Relaxed structures: Im-3m W(110) on R3m InGaZnO4(11-20)

14 cells of W(110) on 2 of InGaZnO4(11-20), with [1-10] along [1-10-1]; the film is strained by +1.8% and −2.2% in the plane and +0.3% along its normal. The learned potential PET-MAD placed the film on the substrate, for up to three pairs of terminations. DFT then relaxed up to 6 Å on each side of the interface, with the rest of the substrate held and the rest of the film rigid, and the same atoms of each slab alone.

The interface (Ga22In22O88W84Zn22), relaxed in r2SCAN+rVV10:
238
Lattice="1.911 8.5737 0 -11.4659 0 0 0 0 43.2" pbc="T T F"
O -7.577 4.18 6.656
O -1.844 4.18 6.656
O -7.63 7.833 6.686
O -1.897 7.833 6.686
O -5.42 2.14 6.766
O 0.313 2.14 6.766
O -9.683 5.733 6.799
O -3.95 5.733 6.799
In -9.531 3.436 6.914
In -3.798 3.436 6.914
Ga -7.837 6.018 6.928
Ga -2.104 6.018 6.928
Zn -11.1 0.28 7.025
Zn -5.367 0.28 7.025
O -8.553 2 8.327
O -2.82 2 8.327
In -6.665 3.05 8.328
In -0.932 3.05 8.328
O -4.706 8.067 8.295
O 1.027 8.067 8.295
Zn -6.638 8.566 8.309
Zn -0.905 8.566 8.309
Ga -4.809 6.088 8.408
Ga 0.924 6.088 8.408
O -6.696 6.097 8.472
O -0.963 6.097 8.472
O -4.853 4.138 8.64
O 0.88 4.138 8.64
O -7.597 8.072 10.021
O -1.864 8.072 10.021
O -5.755 1.94 10.057
O -0.022 1.94 10.057
In -9.554 2.963 10.084
In -3.821 2.963 10.084
O -7.678 4.095 10.051
O -1.945 4.095 10.051
Ga -7.65 6.053 10.088
Ga -1.917 6.053 10.088
O -9.55 6.177 10.066
O -3.817 6.177 10.066
Zn -9.534 8.552 10.077
Zn -3.801 8.552 10.077
Zn -8.599 0.006 11.713
Zn -2.867 0.006 11.713
O -8.599 1.974 11.713
O -2.867 1.974 11.713
In -6.688 3.033 11.713
In -0.956 3.033 11.713
O -10.51 4.107 11.713
O -4.777 4.107 11.713
O -6.688 6.074 11.713
Ga -4.777 6.055 11.713
O -0.956 6.074 11.713
Ga 0.956 6.055 11.713
O -4.777 8.024 11.713
O 0.956 8.024 11.713
Zn -5.733 0.006 13.368
Zn 0 0.006 13.368
O -5.733 1.974 13.368
O 0 1.974 13.368
In -9.555 3.033 13.368
In -3.822 3.033 13.368
O -7.644 4.107 13.368
O -1.911 4.107 13.368
O -9.555 6.074 13.368
Ga -7.644 6.055 13.368
O -3.822 6.074 13.368
Ga -1.911 6.055 13.368
O -7.644 8.024 13.368
O -1.911 8.024 13.368
Zn -8.599 0.006 15.023
Zn -2.867 0.006 15.023
O -8.599 1.974 15.023
O -2.867 1.974 15.023
In -6.688 3.033 15.023
In -0.956 3.033 15.023
O -10.51 4.107 15.023
O -4.777 4.107 15.023
O -6.688 6.074 15.023
Ga -4.777 6.055 15.023
O -0.956 6.074 15.023
Ga 0.956 6.055 15.023
O -4.777 8.024 15.023
O 0.956 8.024 15.023
Zn -5.733 0.006 16.678
Zn 0 0.006 16.678
O -5.733 1.974 16.678
O 0 1.974 16.678
In -9.555 3.033 16.678
In -3.822 3.033 16.678
O -7.644 4.107 16.678
O -1.911 4.107 16.678
O -9.555 6.074 16.678
Ga -7.644 6.055 16.678
O -3.822 6.074 16.678
Ga -1.911 6.055 16.678
O -7.644 8.024 16.678
O -1.911 8.024 16.678
Zn -8.599 0.006 18.333
Zn -2.867 0.006 18.333
O -8.599 1.974 18.333
O -2.867 1.974 18.333
In -6.688 3.033 18.333
In -0.956 3.033 18.333
O -10.51 4.107 18.333
O -4.777 4.107 18.333
O -6.688 6.074 18.333
Ga -4.777 6.055 18.333
O -0.956 6.074 18.333
Ga 0.956 6.055 18.333
O -4.777 8.024 18.333
O 0.956 8.024 18.333
In -3.797 3.039 19.933
Zn -5.725 0.006 19.968
O -0.013 1.94 20.011
O -5.737 1.975 20.007
In -9.582 3.022 19.954
O -7.66 4.123 19.986
O -1.892 4.107 20.009
Ga -1.894 6.041 19.985
O -9.541 6.088 19.974
Ga -7.631 6.082 20
O -3.809 6.069 19.975
O -1.919 8.012 19.971
Zn -9.514 8.557 19.97
O -7.589 8.053 20.071
O -2.823 1.871 21.482
In -6.673 3.085 21.588
O 0.824 4.043 21.562
O -4.763 4.058 21.585
O -6.604 6.038 21.607
Ga -4.711 6.032 21.635
O -0.886 6.175 21.61
O -4.806 8.075 21.611
Zn -0.849 8.474 21.57
O -8.572 2.101 21.664
In -1.003 2.98 21.702
Ga 1.041 6.019 21.679
O 1.097 7.999 21.713
Zn -8.587 0.099 21.764
O -9.138 5.575 22.967
In -3.894 2.774 23.105
O -3.605 6.202 23.138
In -9.498 3.307 23.206
O -2.169 3.99 23.215
Ga -7.327 5.83 23.325
Ga -1.718 5.829 23.312
Zn -3.849 8.237 23.274
O -1.865 8.423 23.277
Zn -0.086 0.067 23.362
O -7.011 3.891 23.574
O -7.533 8.503 23.578
O -0.285 2.137 23.699
O -6.467 1.561 24.195
W -1.602 8.256 25.169
W -9.803 0.864 25.389
W -1.483 1.48 25.449
W -7.746 2.715 25.375
W -5.863 4.645 25.418
W -3.805 6.39 25.416
W 0.427 3.352 25.499
W -2.605 3.921 25.468
W -9.097 5.246 25.53
W -6.924 7.056 25.487
W -6.759 0.21 25.634
W -4.756 2.17 25.551
W -0.61 5.813 25.594
W 1.338 7.62 25.686
W -7.38 4.877 27.644
W -8.367 0.617 27.701
W -0.018 1.218 27.689
W -3.15 1.79 27.658
W -6.313 2.437 27.696
W -9.439 3.041 27.664
W -1.124 3.645 27.703
W -4.243 4.265 27.672
W -2.206 6.113 27.677
W -5.338 6.689 27.71
W -8.462 7.345 27.733
W -3.275 8.543 27.68
W 0.963 5.461 27.761
W -0.171 7.938 27.75
W -6.769 0.281 29.936
W -1.586 1.508 29.94
W -4.724 2.122 29.93
W -7.863 2.737 29.929
W 0.46 3.337 29.945
W -2.685 3.953 29.923
W -5.819 4.565 29.93
W -8.952 5.176 29.941
W -3.773 6.409 29.932
W -6.901 7.014 29.926
W 1.417 7.634 29.944
W -9.909 0.902 29.951
W -0.64 5.786 29.952
W -1.725 8.241 29.953
W -8.343 0.587 32.182
W -0.017 1.199 32.182
W -3.156 1.812 32.182
W -6.296 2.424 32.182
W -9.435 3.037 32.182
W -1.109 3.649 32.182
W -4.248 4.261 32.182
W -7.388 4.874 32.182
W 0.939 5.486 32.182
W -2.201 6.099 32.182
W -5.34 6.711 32.182
W -8.48 7.323 32.182
W -0.153 7.936 32.182
W -3.293 8.548 32.182
W -6.771 0.279 34.415
W -9.911 0.891 34.415
W -1.584 1.503 34.415
W -4.724 2.116 34.415
W -7.863 2.728 34.415
W 0.463 3.341 34.415
W -2.676 3.953 34.415
W -5.816 4.565 34.415
W -8.955 5.178 34.415
W -0.629 5.79 34.415
W -3.768 6.403 34.415
W -6.908 7.015 34.415
W 1.419 7.627 34.415
W -1.721 8.24 34.415
W -8.336 0.582 36.571
W -0.009 1.194 36.571
W -3.149 1.806 36.571
W -6.288 2.419 36.571
W -9.428 3.031 36.571
W -1.101 3.644 36.571
W -4.241 4.256 36.571
W -7.38 4.868 36.571
W 0.946 5.481 36.571
W -2.193 6.093 36.571
W -5.333 6.706 36.571
W -8.472 7.318 36.571
W -0.146 7.931 36.571
W -3.285 8.543 36.571

The strained slab of Im-3m W(110) alone (W84), relaxed in r2SCAN+rVV10:
84
Lattice="1.911 8.5737 0 -11.4659 0 0 0 0 25.6" pbc="T T F"
W -6.795 0.287 7.253
W -9.934 0.9 7.253
W -1.608 1.512 7.253
W -4.747 2.125 7.253
W -7.887 2.737 7.253
W 0.44 3.349 7.253
W -2.7 3.962 7.253
W -5.839 4.574 7.253
W -8.979 5.187 7.253
W -0.652 5.799 7.253
W -3.792 6.412 7.253
W -6.931 7.024 7.253
W 1.395 7.636 7.253
W -1.744 8.248 7.253
W -8.367 0.593 9.426
W -0.041 1.206 9.426
W -3.18 1.818 9.426
W -6.319 2.43 9.426
W -9.459 3.043 9.426
W -1.133 3.655 9.426
W -4.272 4.268 9.426
W -7.412 4.88 9.426
W 0.915 5.492 9.426
W -2.225 6.105 9.426
W -5.364 6.717 9.426
W -8.504 7.33 9.426
W -0.177 7.942 9.426
W -3.317 8.555 9.426
W -6.798 0.287 11.678
W -9.938 0.9 11.678
W -1.611 1.512 11.678
W -4.75 2.125 11.678
W -7.89 2.737 11.678
W 0.436 3.349 11.678
W -2.703 3.962 11.678
W -5.843 4.574 11.678
W -8.982 5.187 11.677
W -0.655 5.799 11.678
W -3.795 6.411 11.678
W -6.934 7.024 11.678
W 1.392 7.636 11.678
W -1.748 8.249 11.678
W -8.368 0.594 13.922
W -0.042 1.206 13.922
W -3.181 1.819 13.922
W -6.321 2.431 13.922
W -9.46 3.044 13.922
W -1.134 3.656 13.922
W -4.273 4.268 13.922
W -7.413 4.881 13.922
W 0.914 5.493 13.922
W -2.226 6.106 13.922
W -5.365 6.718 13.922
W -8.505 7.33 13.922
W -0.178 7.943 13.922
W -3.318 8.555 13.922
W -6.796 0.285 16.154
W -9.936 0.898 16.154
W -1.609 1.51 16.154
W -4.749 2.123 16.154
W -7.888 2.735 16.154
W 0.438 3.348 16.154
W -2.701 3.96 16.154
W -5.841 4.572 16.154
W -8.98 5.185 16.154
W -0.654 5.797 16.154
W -3.793 6.41 16.154
W -6.933 7.022 16.154
W 1.394 7.634 16.154
W -1.746 8.247 16.154
W -8.361 0.589 18.31
W -0.034 1.201 18.31
W -3.174 1.813 18.31
W -6.313 2.426 18.31
W -9.453 3.038 18.31
W -1.126 3.651 18.31
W -4.266 4.263 18.31
W -7.405 4.875 18.31
W 0.921 5.488 18.31
W -2.218 6.1 18.31
W -5.358 6.713 18.31
W -8.497 7.325 18.31
W -0.171 7.938 18.31
W -3.31 8.55 18.31
